Relaxed structures from a DFT study of the C11b WSi2(110) / 2.8 O atoms per nm² / C11b WSi2(110) junction

They can include metastable forms and reference structures, such as a clean host or a free molecule. Learned potentials proposed many of the starting structures, and made any amorphous part.

One of the parted halves (O2Si39W20), relaxed in r2SCAN with the first 24 atoms held:
61
Lattice="9.0292 0 0 4.4599 7.8509 0 0 0 34" pbc="T T F"
Si 1.114 0.648 6.5
Si 5.629 0.648 6.5
W 3.372 1.963 6.5
W 7.887 1.963 6.5
Si 5.631 3.277 6.5
Si 10.145 3.277 6.5
Si 3.344 4.574 6.5
Si 7.858 4.574 6.5
W 5.602 5.888 6.5
W 10.117 5.888 6.5
Si 7.861 7.203 6.5
Si 12.375 7.203 6.5
W 0 0 8.771
W 4.515 0 8.771
Si 2.258 1.314 8.771
Si 6.773 1.314 8.771
Si 4.486 2.611 8.771
Si 9.001 2.611 8.771
W 2.23 3.925 8.771
W 6.745 3.925 8.771
Si 4.488 5.24 8.771
Si 9.003 5.24 8.771
Si 6.716 6.536 8.771
Si 11.231 6.536 8.771
Si 1.114 0.642 11.049
W 3.376 1.963 11.014
W 7.878 1.961 11.031
Si 5.624 3.267 11.046
Si 10.134 3.272 11.023
Si 3.355 4.581 11.046
Si 7.865 4.577 11.042
W 5.601 5.881 11.016
W 10.125 5.884 11.024
Si 12.359 7.198 11.049
Si 5.643 0.648 11.059
Si 7.862 7.197 11.061
W 0.014 0.022 13.244
W 2.228 3.917 13.246
Si 2.267 1.315 13.264
Si 4.532 2.576 13.331
Si 9.004 2.617 13.314
W 6.738 3.934 13.271
Si 9.001 5.227 13.301
Si 4.467 5.276 13.322
Si 6.718 6.533 13.332
W 8.963 7.813 13.257
Si 6.775 1.293 13.439
Si 11.232 6.562 13.461
Si 1.24 0.586 15.419
W 3.376 1.946 15.423
Si 10.158 3.258 15.545
Si 3.419 4.455 15.457
W 5.56 5.891 15.512
W 7.931 1.997 15.565
Si 5.652 3.286 15.629
Si 7.855 4.567 15.558
W 10.198 5.792 15.626
Si 7.895 7.193 15.564
Si 12.618 6.942 16.721
O 7.887 0.708 16.98
O 11.106 6.409 17.198

One of the parted halves (Si39W19), relaxed in r2SCAN with the first 24 atoms held:
58
Lattice="9.0292 0 0 4.4599 7.8509 0 0 0 34" pbc="T T F"
Si 1.149 0.619 24.58
Si 5.664 0.619 24.58
W 3.407 1.934 24.58
W 7.922 1.934 24.58
Si 5.666 3.248 24.58
Si 10.18 3.248 24.58
Si 3.379 4.545 24.58
Si 7.894 4.545 24.58
W 5.637 5.859 24.58
W 10.152 5.859 24.58
Si 7.896 7.174 24.58
Si 12.41 7.174 24.58
Si 2.293 1.285 26.851
Si 6.808 1.285 26.851
Si 4.521 2.582 26.851
Si 9.036 2.582 26.851
W 2.265 3.896 26.851
W 6.78 3.896 26.851
Si 4.523 5.211 26.851
Si 9.038 5.211 26.851
Si 6.751 6.507 26.851
Si 11.266 6.507 26.851
W 4.495 7.822 26.851
W 9.01 7.822 26.851
Si 2.22 1.337 17.738
Si 9.063 2.598 17.743
Si 9.046 5.121 17.737
Si 4.708 5.318 17.713
Si 6.904 1.341 17.786
W 0.03 0.019 17.885
Si 4.489 2.738 17.863
W 2.282 3.906 17.91
W 6.819 3.869 17.885
Si 11.386 6.401 17.863
Si 5.621 0.594 19.895
Si 1.184 0.592 19.995
Si 10.163 3.238 20.025
Si 3.401 4.558 20.016
Si 7.887 4.589 19.995
Si 7.899 7.175 20.045
W 3.411 1.914 20.071
W 7.899 1.921 20.074
Si 5.676 3.249 20.055
W 5.631 5.855 20.111
W 10.137 5.872 20.071
Si 12.416 7.182 20.055
Si 2.283 1.276 22.305
Si 6.785 1.272 22.283
Si 4.529 2.579 22.304
Si 9.038 2.583 22.312
W 2.263 3.895 22.311
W 6.784 3.889 22.333
Si 4.525 5.212 22.296
Si 9.025 5.206 22.305
Si 6.761 6.513 22.313
Si 11.267 6.515 22.305
W 4.49 7.829 22.333
W 9.003 7.818 22.343

One of the parted halves (OSi39W20), relaxed in r2SCAN with the first 24 atoms held:
60
Lattice="9.0292 0 0 4.4599 7.8509 0 0 0 34" pbc="T T F"
Si 1.114 0.648 6.5
Si 5.629 0.648 6.5
W 3.372 1.963 6.5
W 7.887 1.963 6.5
Si 5.631 3.277 6.5
Si 10.145 3.277 6.5
Si 3.344 4.574 6.5
Si 7.858 4.574 6.5
W 5.602 5.888 6.5
W 10.117 5.888 6.5
Si 7.861 7.203 6.5
Si 12.375 7.203 6.5
W 0 0 8.771
W 4.515 0 8.771
Si 2.258 1.314 8.771
Si 6.773 1.314 8.771
Si 4.486 2.611 8.771
Si 9.001 2.611 8.771
W 2.23 3.925 8.771
W 6.745 3.925 8.771
Si 4.488 5.24 8.771
Si 9.003 5.24 8.771
Si 6.716 6.536 8.771
Si 11.231 6.536 8.771
Si 5.634 0.65 11.047
Si 1.124 0.655 11.036
W 3.372 1.967 11.026
W 7.881 1.959 11.032
Si 5.62 3.269 11.05
Si 10.137 3.27 11.045
Si 3.353 4.576 11.041
Si 7.87 4.579 11.036
W 5.601 5.887 11.015
W 10.122 5.88 11.023
Si 12.361 7.193 11.042
Si 7.863 7.201 11.063
Si 2.254 1.306 13.337
Si 8.99 2.609 13.333
W 2.235 3.913 13.282
W 6.746 3.938 13.263
Si 4.482 5.234 13.316
Si 8.999 5.236 13.332
Si 6.727 6.549 13.303
W 4.458 7.845 13.252
W 8.943 7.843 13.266
Si 6.745 1.293 13.364
Si 4.514 2.596 13.355
Si 11.222 6.566 13.351
W 5.644 5.923 15.426
Si 0.999 0.626 15.546
W 3.385 1.94 15.529
W 7.855 1.955 15.459
W 10.184 5.792 15.464
Si 5.647 3.342 15.592
Si 10.165 3.253 15.578
Si 3.395 4.549 15.601
Si 7.861 4.537 15.611
Si 12.401 7.142 15.598
Si 7.978 7.068 15.655
O 3.71 0.511 16.764

One of the parted halves (OSi39W19), relaxed in r2SCAN with the first 24 atoms held:
59
Lattice="9.0292 0 0 4.4599 7.8509 0 0 0 34" pbc="T T F"
Si 1.149 0.619 24.58
Si 5.664 0.619 24.58
W 3.407 1.934 24.58
W 7.922 1.934 24.58
Si 5.666 3.248 24.58
Si 10.18 3.248 24.58
Si 3.379 4.545 24.58
Si 7.894 4.545 24.58
W 5.637 5.859 24.58
W 10.152 5.859 24.58
Si 7.896 7.174 24.58
Si 12.41 7.174 24.58
Si 2.293 1.285 26.851
Si 6.808 1.285 26.851
Si 4.521 2.582 26.851
Si 9.036 2.582 26.851
W 2.265 3.896 26.851
W 6.78 3.896 26.851
Si 4.523 5.211 26.851
Si 9.038 5.211 26.851
Si 6.751 6.507 26.851
Si 11.266 6.507 26.851
W 4.495 7.822 26.851
W 9.01 7.822 26.851
O 3.363 2.146 16.709
Si 9.076 5.109 17.733
Si 2.271 1.262 17.791
Si 6.908 1.315 17.781
Si 9.072 2.592 17.763
Si 4.643 5.245 17.757
Si 11.387 6.393 17.838
Si 4.569 2.609 17.873
W 2.283 3.904 17.944
W 6.821 3.858 17.873
W 4.519 7.849 17.871
Si 5.626 0.596 19.843
Si 1.164 0.58 20.025
Si 10.157 3.245 20.034
Si 3.395 4.558 20.031
Si 7.888 4.595 19.979
Si 12.413 7.181 20.04
W 3.41 1.911 20.053
W 7.914 1.925 20.071
Si 5.688 3.251 20.076
W 5.627 5.843 20.109
W 10.133 5.882 20.07
Si 7.897 7.171 20.052
Si 2.283 1.276 22.315
Si 6.788 1.269 22.277
Si 4.53 2.576 22.312
Si 9.035 2.586 22.311
W 2.264 3.892 22.316
W 6.785 3.889 22.331
Si 4.523 5.214 22.298
Si 9.026 5.208 22.3
Si 6.762 6.509 22.316
Si 11.264 6.52 22.298
W 4.491 7.828 22.331
W 9 7.824 22.341

One of the parted halves (Si39W20), relaxed in r2SCAN with the first 24 atoms held:
59
Lattice="9.0292 0 0 4.4599 7.8509 0 0 0 34" pbc="T T F"
Si 1.114 0.648 6.5
Si 5.629 0.648 6.5
W 3.372 1.963 6.5
W 7.887 1.963 6.5
Si 5.631 3.277 6.5
Si 10.145 3.277 6.5
Si 3.344 4.574 6.5
Si 7.858 4.574 6.5
W 5.602 5.888 6.5
W 10.117 5.888 6.5
Si 7.861 7.203 6.5
Si 12.375 7.203 6.5
W 0 0 8.771
W 4.515 0 8.771
Si 2.258 1.314 8.771
Si 6.773 1.314 8.771
Si 4.486 2.611 8.771
Si 9.001 2.611 8.771
W 2.23 3.925 8.771
W 6.745 3.925 8.771
Si 4.488 5.24 8.771
Si 9.003 5.24 8.771
Si 6.716 6.536 8.771
Si 11.231 6.536 8.771
Si 1.124 0.654 11.041
Si 5.637 0.653 11.04
W 3.369 1.969 11.022
W 7.882 1.96 11.033
Si 5.619 3.268 11.049
Si 10.136 3.272 11.049
Si 3.35 4.577 11.042
Si 7.869 4.579 11.041
W 5.598 5.886 11.013
W 10.121 5.882 11.022
Si 12.362 7.196 11.049
Si 7.858 7.201 11.053
W 8.951 7.837 13.231
Si 2.259 1.313 13.338
Si 8.995 2.607 13.343
W 6.743 3.932 13.265
W 11.257 3.924 13.277
Si 4.474 5.231 13.307
Si 9.003 5.24 13.338
Si 6.732 6.545 13.307
W 4.465 7.845 13.265
Si 6.75 1.3 13.369
Si 4.512 2.583 13.362
Si 11.22 6.572 13.362
W 5.621 5.898 15.415
W 3.381 1.981 15.486
W 7.874 1.954 15.478
W 10.138 5.886 15.486
Si 1.111 0.611 15.589
Si 5.641 3.339 15.621
Si 10.155 3.283 15.578
Si 3.376 4.592 15.587
Si 7.825 4.589 15.59
Si 7.9 7.225 15.588
Si 12.434 7.18 15.621

One of the parted halves (O2Si39W19), relaxed in r2SCAN with the first 24 atoms held:
60
Lattice="9.0292 0 0 4.4599 7.8509 0 0 0 34" pbc="T T F"
Si 1.149 0.619 24.58
Si 5.664 0.619 24.58
W 3.407 1.934 24.58
W 7.922 1.934 24.58
Si 5.666 3.248 24.58
Si 10.18 3.248 24.58
Si 3.379 4.545 24.58
Si 7.894 4.545 24.58
W 5.637 5.859 24.58
W 10.152 5.859 24.58
Si 7.896 7.174 24.58
Si 12.41 7.174 24.58
Si 2.293 1.285 26.851
Si 6.808 1.285 26.851
Si 4.521 2.582 26.851
Si 9.036 2.582 26.851
W 2.265 3.896 26.851
W 6.78 3.896 26.851
Si 4.523 5.211 26.851
Si 9.038 5.211 26.851
Si 6.751 6.507 26.851
Si 11.266 6.507 26.851
W 4.495 7.822 26.851
W 9.01 7.822 26.851
O 7.759 5.331 16.903
O 6.099 0.033 17.027
Si 7.113 1.298 17.532
Si 2.351 1.405 17.652
Si 11.385 6.567 17.74
Si 9.16 2.589 17.8
W 6.804 3.8 17.811
Si 9.139 5.119 17.76
Si 4.601 5.322 17.77
W 0.196 0.018 17.916
Si 4.453 2.777 17.854
W 2.288 4.013 17.909
Si 1.217 0.6 20.032
W 7.895 1.908 20.04
Si 5.659 3.239 20.036
Si 10.178 3.245 20.037
Si 7.87 4.548 19.987
Si 3.401 4.582 20.032
Si 7.906 7.181 20.02
Si 12.407 7.181 19.994
Si 5.625 0.602 20.071
W 3.419 1.929 20.071
W 5.634 5.85 20.12
W 10.116 5.877 20.055
Si 2.286 1.278 22.311
Si 6.797 1.277 22.302
Si 4.53 2.587 22.31
Si 9.035 2.577 22.293
W 2.262 3.896 22.307
W 6.785 3.884 22.33
Si 4.527 5.215 22.296
Si 9.025 5.207 22.296
Si 6.762 6.512 22.309
Si 11.274 6.513 22.3
W 4.492 7.831 22.329
W 9.004 7.817 22.342
